Relaxed point defects in Cs4SeTe3 (Pbam)

Each is one defect in a periodic cell, named by the atoms that it adds and removes. Nearby atoms may have rearranged, and its site needn't be the most stable one. Unless it was free, the lattice is the bulk crystal's, which may come from another functional.

One interstitial H atom (Cs32HSe8Te24, charge +1), loosely relaxed in r2SCAN+rVV10:
65
Lattice="0 -12.0095 0 11.3968 -6.0048 0 0 0 19.6378" pbc="T T T"
Se 4.724 -14.267 0.01
Se 0.973 -11.309 0.001
Cs 9.754 -15.975 2.003
Cs 1.636 -8.06 1.987
Cs 4.141 -11.02 2.18
Cs 7.312 -7.012 2.2
Cs 4.111 -5.048 2.219
Cs 1.586 -2.037 2.189
Cs 7.267 -13.037 2.252
Cs 9.83 -10.083 2.296
Te 4.584 -14.283 4.782
Te 10.382 -13.248 4.781
Te 1.094 -10.845 4.779
Te 6.769 -9.762 4.776
H 0.141 -9.221 4.771
Te 4.445 -8.201 4.781
Te 10.318 -6.652 4.755
Te 1.135 -5.411 4.767
Te 6.887 -3.866 4.781
Cs 9.844 -10.082 7.23
Cs 7.268 -13.039 7.305
Cs 7.294 -7.006 7.318
Cs 4.115 -5.037 7.344
Cs 1.566 -2.009 7.296
Cs 4.156 -11.005 7.365
Cs 9.79 -16.02 7.528
Cs 1.603 -8.023 7.558
Te 4.529 -14.179 9.828
Te 10.256 -12.815 9.839
Te 1.122 -11.223 9.828
Te 6.908 -9.838 9.827
Te 10.274 -6.943 9.819
Te 1.105 -5.09 9.833
Te 4.644 -8.211 9.856
Te 6.785 -3.8 9.856
Cs 9.843 -16.025 12.334
Cs 1.566 -7.987 12.336
Cs 7.291 -12.99 12.371
Cs 4.117 -11.019 12.356
Cs 9.838 -9.997 12.398
Cs 7.301 -6.986 12.37
Cs 4.116 -5.015 12.362
Cs 1.569 -2.005 12.39
Te 1.131 -11.125 14.847
Te 4.587 -14.2 14.867
Te 10.28 -12.877 14.859
Te 6.817 -9.815 14.859
Te 4.56 -8.181 14.852
Te 10.287 -6.842 14.851
Te 1.126 -5.15 14.862
Te 6.847 -3.818 14.864
Cs 9.84 -16.015 17.346
Cs 9.823 -9.987 17.348
Cs 1.572 -7.988 17.347
Cs 1.58 -2.006 17.333
Cs 7.302 -12.993 17.377
Cs 4.103 -11.022 17.36
Cs 7.303 -6.988 17.357
Cs 4.108 -5.008 17.376
Se 10.421 -12.717 19.628
Se 6.694 -9.761 19.627
Se 4.783 -8.289 19.622
Se 10.458 -6.793 19.617
Se 0.933 -5.219 19.627
Se 6.639 -3.721 19.632

One interstitial H atom (Cs32HSe8Te24, charge -1), loosely relaxed in r2SCAN+rVV10:
65
Lattice="0 -12.0095 0 11.3968 -6.0048 0 0 0 19.6378" pbc="T T T"
Se 4.762 -14.221 0.002
Se 10.432 -12.695 0.002
Se 1.375 -10.904 0.003
Se 6.69 -9.729 0.001
Se 4.887 -8.127 -0.001
H 8.773 -8.109 -0.002
Se 9.921 -7.152 -0.002
Se 0.938 -5.191 0.002
Se 6.658 -3.715 0.002
Cs 9.969 -16.146 2.084
Cs 1.646 -8.015 2.148
Cs 1.485 -1.801 2.067
Cs 7.321 -12.999 2.242
Cs 4.14 -10.962 2.184
Cs 4.056 -4.952 2.215
Cs 9.83 -10.042 2.329
Cs 7.226 -6.956 2.376
Te 4.551 -14.185 4.771
Te 10.324 -12.937 4.784
Te 1.148 -11.151 4.815
Te 6.816 -9.825 4.842
Te 4.542 -8.208 4.835
Te 10.305 -6.871 4.809
Te 1.136 -5.16 4.795
Te 6.832 -3.794 4.775
Cs 9.848 -16.033 7.272
Cs 7.291 -13.002 7.271
Cs 4.115 -11.047 7.299
Cs 9.852 -10.043 7.262
Cs 1.564 -8.013 7.298
Cs 7.296 -6.989 7.287
Cs 4.124 -5.023 7.273
Cs 1.562 -2.013 7.276
Te 4.574 -14.213 9.822
Te 10.275 -12.876 9.821
Te 1.117 -11.167 9.821
Te 6.855 -9.828 9.821
Te 4.588 -8.202 9.821
Te 10.274 -6.887 9.821
Te 1.126 -5.149 9.82
Te 6.848 -3.816 9.823
Cs 4.117 -11.049 12.341
Cs 1.567 -8.013 12.342
Cs 9.85 -16.032 12.37
Cs 7.293 -13.003 12.372
Cs 9.854 -10.042 12.38
Cs 7.299 -6.991 12.356
Cs 4.126 -5.024 12.368
Cs 1.564 -2.011 12.365
Te 1.155 -11.15 14.827
Te 6.816 -9.828 14.798
Te 4.541 -8.212 14.802
Te 10.308 -6.866 14.834
Te 1.137 -5.161 14.846
Te 4.554 -14.188 14.871
Te 10.325 -12.939 14.857
Te 6.834 -3.796 14.867
Cs 9.832 -10.042 17.309
Cs 7.227 -6.96 17.258
Cs 7.324 -13.001 17.399
Cs 4.06 -4.955 17.429
Cs 4.142 -10.966 17.459
Cs 1.646 -8.016 17.493
Cs 9.97 -16.144 17.557
Cs 1.484 -1.803 17.573

One interstitial H atom (Cs32HSe8Te24, atomic moments summing to 0.6 μB), loosely relaxed in r2SCAN+rVV10:
65
Lattice="0 -12.0095 0 11.3968 -6.0048 0 0 0 19.6378" pbc="T T T"
Se 0.932 -5.216 -0.001
Cs 1.632 -8.007 2.107
Cs 9.825 -16.084 2.214
Cs 4.15 -11.003 2.202
Cs 7.253 -7.033 2.222
Cs 4.106 -5.005 2.204
Cs 7.298 -13.048 2.263
Cs 9.794 -10.071 2.333
Cs 1.486 -1.954 2.322
Te 4.562 -14.247 4.772
Te 10.369 -13.046 4.773
Te 1.301 -10.856 4.789
Te 6.724 -9.88 4.778
H 0.402 -9.422 4.778
Te 4.587 -8.093 4.774
Te 10.009 -6.977 4.779
Te 1.173 -5.258 4.771
Te 6.84 -3.875 4.775
Cs 9.809 -10.068 7.207
Cs 1.492 -1.951 7.225
Cs 9.84 -16.096 7.344
Cs 7.291 -13.041 7.271
Cs 4.159 -10.989 7.339
Cs 7.249 -7.041 7.325
Cs 4.12 -5.01 7.334
Cs 1.609 -7.985 7.447
Te 4.539 -14.183 9.809
Te 10.261 -12.842 9.81
Te 1.126 -11.178 9.826
Te 6.877 -9.845 9.839
Te 10.286 -6.908 9.836
Te 1.09 -5.085 9.811
Te 6.815 -3.79 9.823
Te 4.607 -8.223 9.869
Cs 9.847 -16.02 12.322
Cs 1.556 -7.982 12.322
Cs 7.296 -6.988 12.348
Cs 4.116 -5.012 12.333
Cs 7.294 -12.995 12.357
Cs 4.11 -11.026 12.368
Cs 9.847 -10.006 12.377
Cs 1.56 -1.998 12.371
Te 4.584 -14.214 14.856
Te 10.29 -12.882 14.862
Te 1.114 -11.126 14.864
Te 6.822 -9.803 14.863
Te 4.555 -8.178 14.853
Te 10.276 -6.853 14.86
Te 1.131 -5.149 14.858
Te 6.853 -3.824 14.854
Cs 9.836 -15.999 17.388
Cs 7.307 -12.987 17.375
Cs 4.099 -11.032 17.362
Cs 9.827 -9.995 17.373
Cs 1.569 -7.993 17.384
Cs 7.308 -6.984 17.385
Cs 4.108 -5.016 17.383
Cs 1.582 -2.01 17.366
Se 4.742 -14.265 19.624
Se 10.434 -12.732 19.634
Se 0.97 -11.28 19.632
Se 6.67 -9.757 19.599
Se 4.749 -8.295 19.591
Se 10.457 -6.767 19.604
Se 6.661 -3.722 19.616
